Relaxed structures from a DFT study of the bcc Mo(110) / about 10 Å of melt-quenched Ta2ON / bcc Mo(110) junction

They can include metastable forms and reference structures, such as a clean host or a free molecule. Learned potentials proposed many of the starting structures, and made any amorphous part.

One of the parted halves (Mo60N11O12Ta24, net moment 0.9 μB), relaxed in r2SCAN with the first 24 atoms held:
107
Lattice="8.9118 0 0 -4.4559 9.4524 0 0 0 44" pbc="T T F"
Mo 2.228 0 6.5
Mo 6.684 0 6.5
Mo 0 1.575 6.5
Mo 4.456 1.575 6.5
Mo 2.228 3.151 6.5
Mo 6.684 3.151 6.5
Mo 0 4.726 6.5
Mo 4.456 4.726 6.5
Mo -2.228 6.302 6.5
Mo 2.228 6.302 6.5
Mo 0 7.877 6.5
Mo 4.456 7.877 6.5
Mo 0 0 8.728
Mo 4.456 0 8.728
Mo 2.228 1.575 8.728
Mo 6.684 1.575 8.728
Mo 0 3.151 8.728
Mo 4.456 3.151 8.728
Mo -2.228 4.726 8.728
Mo 2.228 4.726 8.728
Mo 0 6.302 8.728
Mo 4.456 6.302 8.728
Mo -2.228 7.877 8.728
Mo 2.228 7.877 8.728
Mo 2.225 0.009 10.945
Mo 4.443 7.871 10.944
Mo 2.229 9.45 10.944
Mo -0.004 1.581 10.953
Mo 4.457 1.579 10.959
Mo 6.679 3.15 10.967
Mo 2.233 3.163 10.965
Mo 0.009 4.725 10.961
Mo 4.448 4.725 10.973
Mo -2.225 6.298 10.957
Mo 2.229 6.299 10.972
Mo -0.001 7.874 10.954
Mo 4.471 0.019 13.138
Mo -2.25 7.858 13.12
Mo 4.431 9.45 13.149
Mo 2.202 1.602 13.166
Mo 6.678 1.581 13.187
Mo 0.013 3.153 13.214
Mo 4.429 3.178 13.224
Mo -2.208 4.72 13.168
Mo 0.026 6.292 13.203
Mo 4.425 6.281 13.212
Mo 2.21 7.873 13.2
Mo 2.201 4.738 13.252
Mo -2.157 9.404 15.227
Mo -0.069 7.798 15.302
Mo 4.428 7.958 15.332
Mo 6.548 0.141 15.407
Mo 0.091 1.508 15.437
Mo 4.344 1.551 15.41
Mo 6.665 3.097 15.428
Mo 4.549 4.754 15.422
Mo -2.254 6.227 15.384
Mo -0.081 4.626 15.467
Mo 2.202 3.286 15.581
Mo 2.29 6.566 15.77
N -3.714 9.346 16.712
O 3.072 4.843 16.844
N 7.47 1.501 16.875
Ta 2.124 1.344 17.556
Ta -2.545 7.803 17.591
Ta 0.082 6.118 17.696
Ta 0.343 8.922 17.732
Ta 5.658 1.956 17.842
Ta 6.382 4.705 17.802
N 1.931 7.351 17.801
Ta 3.292 8.944 17.885
Ta -0.333 2.892 17.984
Ta 2.8 3.974 18.602
N -1.539 9.209 18.747
N -1.717 6.369 18.935
N 4.747 7.851 19.021
O 4.662 5.011 19.088
N 1.277 5.101 19.143
Ta 3.588 1.297 19.928
Ta 1.812 7.072 19.862
O 0.057 3.06 20.034
Ta -0.683 4.978 20.234
Ta -0.751 7.883 20.235
Ta 6.296 0.571 20.298
Ta 5.564 6.445 20.295
Ta 5.417 3.392 20.374
O 3.295 3.32 20.514
Ta -4.203 9.317 20.482
O 7.883 1.037 21.503
N 1.571 1.192 21.524
O 2.573 6.244 21.524
N -1.625 6.42 21.544
N 4.975 1.735 21.649
O 4.879 4.978 21.688
N 4.787 7.777 21.896
Ta 0.035 2.755 21.956
Ta -2.25 8.804 22.298
Ta 3.083 2.139 22.405
Ta 0.347 9.155 22.428
O 1.615 3.612 22.786
Ta 1.137 5.851 22.833
Ta -1.697 4.92 22.917
Ta 4.242 6.22 22.97
O -1.112 3.19 23.454
O 0.84 7.579 23.505
O 2.731 5.734 24.012
O 5.812 5.884 23.997

One of the parted halves (Mo60N6O5Ta10), relaxed in r2SCAN with the first 24 atoms held:
81
Lattice="8.9118 0 0 -4.4559 9.4524 0 0 0 44" pbc="T T F"
Mo 3.16 0.389 34.538
Mo 7.616 0.389 34.538
Mo 0.932 1.964 34.538
Mo 5.388 1.964 34.538
Mo -1.296 3.54 34.538
Mo 3.16 3.54 34.538
Mo 0.932 5.115 34.538
Mo 5.388 5.115 34.538
Mo -1.296 6.69 34.538
Mo 3.16 6.69 34.538
Mo -3.524 8.266 34.538
Mo 0.932 8.266 34.538
Mo 0.932 0.389 36.766
Mo 5.388 0.389 36.766
Mo 3.16 1.964 36.766
Mo 7.616 1.964 36.766
Mo 0.932 3.54 36.766
Mo 5.388 3.54 36.766
Mo -1.296 5.115 36.766
Mo 3.16 5.115 36.766
Mo 0.932 6.69 36.766
Mo 5.388 6.69 36.766
Mo -1.296 8.266 36.766
Mo 3.16 8.266 36.766
O 5.428 3.753 24.077
O -0.938 5.064 24.128
N 1.298 3.253 24.237
O 3.69 1.27 24.381
O 3.862 8.205 24.398
O 6.033 0.438 24.461
Ta 1.842 1.514 25.055
Ta -0.487 3.441 25.099
Ta 5.543 2.221 25.232
Ta -1.148 6.428 25.435
Ta -0.113 9.056 25.441
Ta 7.845 0.454 25.455
Ta -3.273 8.175 25.508
Ta 2.406 4.239 25.577
Ta 5.3 5.066 25.568
Ta 3.044 6.907 25.659
N 4.082 3.351 26.267
N 2.505 0.164 26.449
N 0.151 1.9 26.447
N 6.747 3.589 26.433
N 1.634 8.231 26.466
Mo 3.259 1.943 27.669
Mo -1.279 5.067 27.749
Mo 0.879 6.719 27.715
Mo 0.902 0.444 27.842
Mo 7.479 2.02 27.824
Mo 0.975 3.458 27.761
Mo 5.441 0.341 27.86
Mo 5.423 6.71 27.851
Mo -1.339 8.232 27.865
Mo 3.256 8.35 27.89
Mo 5.328 3.547 27.99
Mo 3.126 5.25 27.96
Mo 0.939 1.959 30.042
Mo 3.154 0.394 30.077
Mo 7.622 0.387 30.104
Mo 5.364 1.954 30.099
Mo -1.294 3.541 30.078
Mo 3.129 3.525 30.059
Mo 0.907 5.104 30.053
Mo 5.419 5.118 30.094
Mo -1.278 6.669 30.105
Mo 3.154 6.689 30.075
Mo 0.931 8.239 30.069
Mo -3.507 8.264 30.094
Mo 0.937 0.397 32.312
Mo 5.384 0.384 32.323
Mo 3.154 1.965 32.307
Mo 7.622 1.974 32.3
Mo 0.933 3.55 32.3
Mo 5.382 3.541 32.305
Mo -1.295 5.12 32.311
Mo 3.163 5.119 32.302
Mo 0.939 6.69 32.305
Mo 5.379 6.702 32.317
Mo -1.288 8.266 32.305
Mo 3.155 8.275 32.314

One of the parted halves (Mo60N4O4Ta9), relaxed in r2SCAN with the first 24 atoms held:
77
Lattice="8.9118 0 0 -4.4559 9.4524 0 0 0 44" pbc="T T F"
Mo 2.228 0 6.5
Mo 6.684 0 6.5
Mo 0 1.575 6.5
Mo 4.456 1.575 6.5
Mo 2.228 3.151 6.5
Mo 6.684 3.151 6.5
Mo 0 4.726 6.5
Mo 4.456 4.726 6.5
Mo -2.228 6.302 6.5
Mo 2.228 6.302 6.5
Mo 0 7.877 6.5
Mo 4.456 7.877 6.5
Mo 0 0 8.728
Mo 4.456 0 8.728
Mo 2.228 1.575 8.728
Mo 6.684 1.575 8.728
Mo 0 3.151 8.728
Mo 4.456 3.151 8.728
Mo -2.228 4.726 8.728
Mo 2.228 4.726 8.728
Mo 0 6.302 8.728
Mo 4.456 6.302 8.728
Mo -2.228 7.877 8.728
Mo 2.228 7.877 8.728
Mo 2.225 0.003 10.943
Mo 6.683 3.145 10.948
Mo 2.229 6.304 10.942
Mo 6.687 0.004 10.965
Mo 0.004 1.569 10.977
Mo 4.456 1.575 10.969
Mo 2.227 3.148 10.967
Mo -0.001 4.725 10.963
Mo 4.455 4.719 10.961
Mo -2.229 6.3 10.956
Mo -0.003 7.878 10.961
Mo 4.454 7.879 10.961
Mo 0.018 0.002 13.195
Mo 4.439 0.009 13.186
Mo 2.239 1.567 13.214
Mo 6.668 1.566 13.214
Mo -0.031 3.131 13.172
Mo 4.466 3.143 13.201
Mo 2.238 4.729 13.178
Mo 6.672 4.716 13.175
Mo 0.027 6.3 13.153
Mo 4.446 6.304 13.169
Mo -2.23 7.892 13.18
Mo 2.223 7.89 13.178
Mo 2.108 3.187 15.282
Mo -2.113 6.305 15.266
Mo 6.677 0.004 15.352
Mo 6.762 3.149 15.412
Mo 2.148 6.294 15.41
Mo 0.03 7.945 15.418
Mo 0.01 1.496 15.522
Mo 0.003 4.748 15.453
Mo 4.434 4.748 15.507
Mo 4.367 7.759 15.457
Mo -2.209 9.437 15.451
Mo 4.475 1.722 15.602
N 5.245 6.266 16.718
N 3.57 3.227 16.862
Ta 6.438 4.677 17.532
Ta -2.486 7.705 17.495
Ta 2.215 1.763 17.636
Ta 2.555 7.806 17.577
N 0.114 1.51 17.701
Ta 6.97 1.528 17.714
Ta 2.574 4.826 17.722
Ta -0.012 6.43 17.764
Ta 0.016 9.38 17.793
Ta -0.012 3.551 17.934
N 6.97 3.192 18.74
O 3.28 6.389 18.672
O -0.971 7.848 18.819
O 0.901 5.031 18.909
O 3.394 1.1 18.959

One of the parted halves (Mo60N13O13Ta25), relaxed in r2SCAN with the first 24 atoms held:
111
Lattice="8.9118 0 0 -4.4559 9.4524 0 0 0 44" pbc="T T F"
Mo 1.437 0.08 34.522
Mo 5.893 0.08 34.522
Mo 3.665 1.655 34.522
Mo 8.121 1.655 34.522
Mo 1.437 3.23 34.522
Mo 5.893 3.23 34.522
Mo -0.791 4.806 34.522
Mo 3.665 4.806 34.522
Mo 1.437 6.381 34.522
Mo 5.893 6.381 34.522
Mo -0.791 7.957 34.522
Mo 3.665 7.957 34.522
Mo 3.665 0.08 36.75
Mo 8.121 0.08 36.75
Mo 1.437 1.655 36.75
Mo 5.893 1.655 36.75
Mo -0.791 3.23 36.75
Mo 3.665 3.23 36.75
Mo 1.437 4.806 36.75
Mo 5.893 4.806 36.75
Mo -0.791 6.381 36.75
Mo 3.665 6.381 36.75
Mo -3.019 7.957 36.75
Mo 1.437 7.957 36.75
O 6.192 2.923 19.094
O 1.089 9.197 19.331
O 2.951 4.426 19.478
O -2.332 8.841 19.678
Ta 0.666 0.801 19.791
Ta 4.442 3.16 19.956
Ta 3.91 0.231 20.195
Ta 7.464 2.515 20.46
Ta 1.464 3.363 20.647
Ta 2.65 9.091 20.582
Ta 3.245 6.019 20.9
O -0.395 4.019 21.055
Ta -3.383 7.73 21.203
N -1.644 6.568 21.477
N 3.41 3.222 21.616
O 5.85 3.512 21.554
N 1.615 5.435 21.844
N 0.569 9.019 21.817
O 6.795 1.272 21.854
N 3.477 7.853 22.022
N 3.052 0.803 22.103
Ta 4.802 1.777 22.435
Ta 1.164 1.13 22.529
Ta -0.432 5.498 22.515
Ta 1.51 7.425 22.683
Ta 5.371 5.14 22.792
Ta -1.292 8.39 22.889
Ta 2.544 4.018 23.281
N -3.119 7.158 23.285
N -1.835 4.856 23.914
O 0.076 0.088 24.035
N 4.591 3.499 24.004
O 0.733 4.48 24.054
N -0.101 7.07 24.137
Ta 3.959 7.403 24.061
N 1.977 2.006 24.235
O 2.14 8.716 24.316
O -0.808 2.529 24.793
Ta -2.04 6.557 25.11
Ta 6.333 3.456 25.226
Ta 1.707 0.209 25.44
Ta 7.546 0.718 25.358
Ta 3.762 2.008 25.438
Ta 0.299 8.825 25.436
N 5.697 1.41 25.541
Ta 1.214 6.053 25.491
Ta 3.829 4.857 25.604
Ta 1.009 3.191 25.674
O -3.508 7.789 25.717
O 3.103 6.776 25.828
N -0.021 4.78 26.605
Mo 5.879 1.646 27.737
Mo 5.834 4.831 27.709
Mo -0.83 6.348 27.729
Mo 1.419 1.613 27.824
Mo -3.002 7.933 27.787
Mo 3.627 0.055 27.882
Mo 8.1 0.119 27.907
Mo 3.651 3.245 27.857
Mo -0.841 3.327 27.875
Mo 3.655 6.441 27.886
Mo 1.387 7.977 27.856
Mo 1.549 4.795 28.001
Mo 5.876 3.224 30.045
Mo -3.01 6.388 30.031
Mo 1.432 0.075 30.07
Mo 5.88 0.086 30.062
Mo 8.104 1.648 30.063
Mo 3.658 1.651 30.054
Mo 1.434 3.219 30.097
Mo -0.807 4.795 30.05
Mo 3.699 4.799 30.098
Mo 1.427 6.402 30.077
Mo -0.805 7.945 30.071
Mo 3.674 7.951 30.066
Mo 3.665 0.084 32.286
Mo 8.117 0.085 32.292
Mo 1.437 1.648 32.297
Mo 5.89 1.653 32.283
Mo -0.801 3.231 32.291
Mo 3.67 3.231 32.294
Mo 1.434 4.802 32.291
Mo 5.901 4.805 32.288
Mo -0.796 6.388 32.293
Mo 3.669 6.384 32.284
Mo -3.022 7.953 32.29
Mo 1.441 7.958 32.299
